Relaxed surfaces of SSe3 (C2)

Miller indices refer to the conventional cell with roughly a = 7.5 Å, b = 4.3 Å, c = 19.5 Å, beta = 89.7°. A slab's termination, or an adsorbate's site, needn't be the most stable one. Unless it was free, the lattice is the bulk crystal's, which may come from another functional.

A (100) slab (9 S and 27 Se atoms), relaxed in r2SCAN+rVV10:
36
Lattice="4.3121 0 0 0 19.4826 0 0 0 23.1372" pbc="T T F"
S 3.94 17.964 6.923
Se 3.782 3.023 6.982
Se 3.797 8.022 7.009
Se 3.819 13.032 6.952
S 0.837 19.45 7.656
Se 0.907 4.711 7.826
Se 0.912 9.72 7.824
Se 0.937 14.737 7.758
S 3.909 1.404 8.501
Se 3.8 16.442 8.567
Se 3.749 6.376 8.714
Se 3.758 11.409 8.676
Se 1.596 8.072 10.736
Se 1.603 13.115 10.693
Se 1.622 3.033 10.767
S 1.761 18.06 10.78
Se 3.077 14.795 11.54
S 3.008 0.02 11.569
Se 3.077 4.727 11.597
Se 3.068 9.761 11.569
S 1.761 1.462 12.358
Se 1.603 6.407 12.444
Se 1.596 11.45 12.402
Se 1.622 16.489 12.37
Se 3.749 13.146 14.423
Se 3.758 8.113 14.461
Se 3.8 3.079 14.57
S 3.909 18.117 14.636
Se 0.912 9.802 15.314
Se 0.907 14.811 15.311
Se 0.937 4.785 15.38
S 0.837 0.071 15.481
Se 3.797 11.499 16.128
S 3.94 1.558 16.214
Se 3.819 6.489 16.185
Se 3.782 16.499 16.156

A (110) slab (9 S and 27 Se atoms), relaxed in r2SCAN+rVV10 with the first 12 atoms held:
36
Lattice="4.3315 0 0 -0.088 19.4824 0 0 0 23.0942" pbc="T T F"
Se 3.861 6.377 10.69
Se 3.852 11.397 10.698
Se 3.839 16.422 10.718
S 3.912 1.437 10.845
Se 1.005 3.024 11.542
Se 1.004 8.049 11.541
Se 0.995 13.069 11.548
S 0.825 18.008 11.602
S 3.868 19.461 12.308
Se 3.872 4.703 12.393
Se 3.861 9.72 12.396
Se 3.847 14.737 12.404
Se 1.714 16.368 6.942
S 1.761 1.43 7.031
Se 1.731 6.354 6.959
Se 1.729 11.366 6.971
Se 3.149 3.026 7.748
Se 3.156 8.043 7.789
Se 3.152 13.063 7.794
S 2.976 17.993 7.784
S 1.692 19.455 8.493
Se 1.696 4.691 8.649
Se 1.685 9.715 8.669
Se 1.675 14.734 8.659
Se 1.707 6.378 14.429
Se 1.693 11.401 14.417
Se 1.705 16.444 14.481
S 1.773 1.432 14.656
Se 3.186 3.04 15.333
Se 3.176 8.057 15.296
Se 3.161 13.071 15.3
S 3.022 18.006 15.432
Se 1.772 4.748 16.148
Se 1.748 9.749 16.117
Se 1.718 14.753 16.128
S 1.776 19.477 16.141

A (11-2) slab (18 S and 54 Se atoms), relaxed in r2SCAN+rVV10 with the first 28 atoms held:
72
Lattice="8.663 0 0 -0.1267 20.8871 0 0 0 24.4793" pbc="T T F"
Se 3.151 1.509 10.438
Se 7.482 1.509 10.438
Se 0.956 12.234 10.552
Se 5.288 12.234 10.552
Se 1.676 4.945 10.843
Se 6.008 4.945 10.843
Se 3.8 15.661 10.978
Se 8.132 15.661 10.978
Se 1.687 2.771 11.834
Se 6.019 2.771 11.834
Se 3.808 13.484 11.949
Se 8.14 13.484 11.949
Se 3.151 6.201 12.236
Se 7.482 6.201 12.236
S 0.786 16.826 12.372
S 5.118 16.826 12.372
Se 1.667 9.629 12.648
Se 5.998 9.629 12.648
S 3.785 19.816 12.707
S 8.117 19.816 12.707
Se 1.676 7.455 13.633
Se 6.008 7.455 13.633
S 3.829 17.93 13.551
S 8.16 17.93 13.551
Se 1.005 0.161 13.927
Se 5.336 0.161 13.927
Se 3.141 10.885 14.041
Se 7.473 10.885 14.041
Se 1.957 3.502 6.969
Se 4.159 6.415 7.094
Se 8.406 14.191 7.089
Se 2.047 17.097 7.23
Se 8.264 6.278 7.382
Se 6.038 16.955 7.45
Se 3.891 4.217 8.019
Se 1.694 14.903 8.121
Se 0.016 4.117 8.186
Se 6.47 14.817 8.304
Se 1.026 7.625 8.702
Se 5.317 7.596 8.738
S 7.359 18.234 8.702
S 2.914 18.211 8.92
S 1.786 0.36 9.091
Se 3.871 11.003 9.114
S 6.082 0.259 9.213
Se 8.199 10.952 9.163
S 1.522 19.365 9.927
S 6.116 19.251 10.002
Se 3.795 8.852 10.09
Se 8.218 8.799 10.162
Se 3.925 3.606 14.314
Se 8.144 3.537 14.388
Se 1.615 14.271 14.529
Se 6.066 14.302 14.517
Se 3.921 1.454 15.306
Se 8.276 1.39 15.388
Se 6.028 12.129 15.444
Se 1.713 12.116 15.477
Se 0.995 4.815 15.73
Se 5.392 4.784 15.776
S 3.001 15.469 15.859
S 7.409 15.327 15.988
Se 4.341 8.283 16.276
Se 8.222 8.21 16.426
S 1.57 18.372 16.433
S 6.594 18.436 16.476
Se 3.954 6.122 17.092
S 6.225 16.543 17.161
S 2.002 16.476 17.295
Se 8.505 6.015 17.363
Se 6.284 8.918 17.481
Se 8.477 19.069 17.512

A (101) slab (18 S and 54 Se atoms), relaxed in r2SCAN+rVV10 with the first 28 atoms held:
72
Lattice="8.6242 0 0 0 20.8447 0 0 0 24.5178" pbc="T T F"
Se 3.094 8.41 10.461
Se 7.406 8.41 10.461
Se 0.938 19.114 10.545
Se 5.25 19.114 10.545
Se 1.619 11.834 10.864
Se 5.931 11.834 10.864
S 3.895 1.585 11.024
S 8.207 1.585 11.024
Se 1.618 9.666 11.858
Se 5.93 9.666 11.858
Se 3.787 20.383 11.936
Se 8.099 20.383 11.936
S 0.833 2.672 12.259
S 5.145 2.672 12.259
Se 3.09 13.094 12.259
Se 7.402 13.094 12.259
Se 3.787 5.805 12.582
Se 8.099 5.805 12.582
Se 1.618 16.522 12.66
Se 5.93 16.522 12.66
S 3.895 3.758 13.494
S 8.207 3.758 13.494
Se 1.619 14.354 13.653
Se 5.931 14.354 13.653
Se 0.938 7.074 13.972
Se 5.25 7.074 13.972
Se 3.094 17.778 14.057
Se 7.406 17.778 14.057
Se 1.882 10.357 7.009
Se 8.47 0.229 7.079
Se 4.089 13.273 7.106
S 2.165 2.971 7.286
S 6.197 2.922 7.381
Se 8.182 13.166 7.369
Se 3.817 11.085 8.056
Se 1.742 0.93 8.207
Se 6.493 0.891 8.199
Se 8.563 11.013 8.203
S 7.422 4.117 8.53
Se 0.99 14.509 8.692
Se 5.252 14.465 8.739
S 3.035 4.049 8.769
Se 1.69 7.197 8.978
Se 5.951 7.123 9.092
Se 8.146 17.85 9.134
Se 3.83 17.88 9.109
S 6.211 5.071 9.905
S 1.655 5.156 9.869
Se 3.74 15.731 10.096
Se 8.15 15.701 10.139
Se 3.735 10.448 14.423
Se 8.154 10.498 14.373
S 1.866 0.255 14.605
S 5.992 0.198 14.652
Se 3.843 8.302 15.427
Se 8.129 8.349 15.36
Se 1.657 19.048 15.453
Se 5.989 19 15.518
S 7.366 1.295 15.772
Se 0.996 11.687 15.826
Se 5.245 11.724 15.772
S 3.096 1.223 15.952
Se 6.06 4.412 16.306
Se 2.188 4.454 16.323
Se 8.561 15.179 16.307
Se 3.815 15.117 16.449
S 1.892 2.418 17.125
Se 8.184 13.026 17.146
S 6.472 2.373 17.238
Se 4.169 5.113 17.44
Se 4.088 12.928 17.401
Se 1.878 15.841 17.498
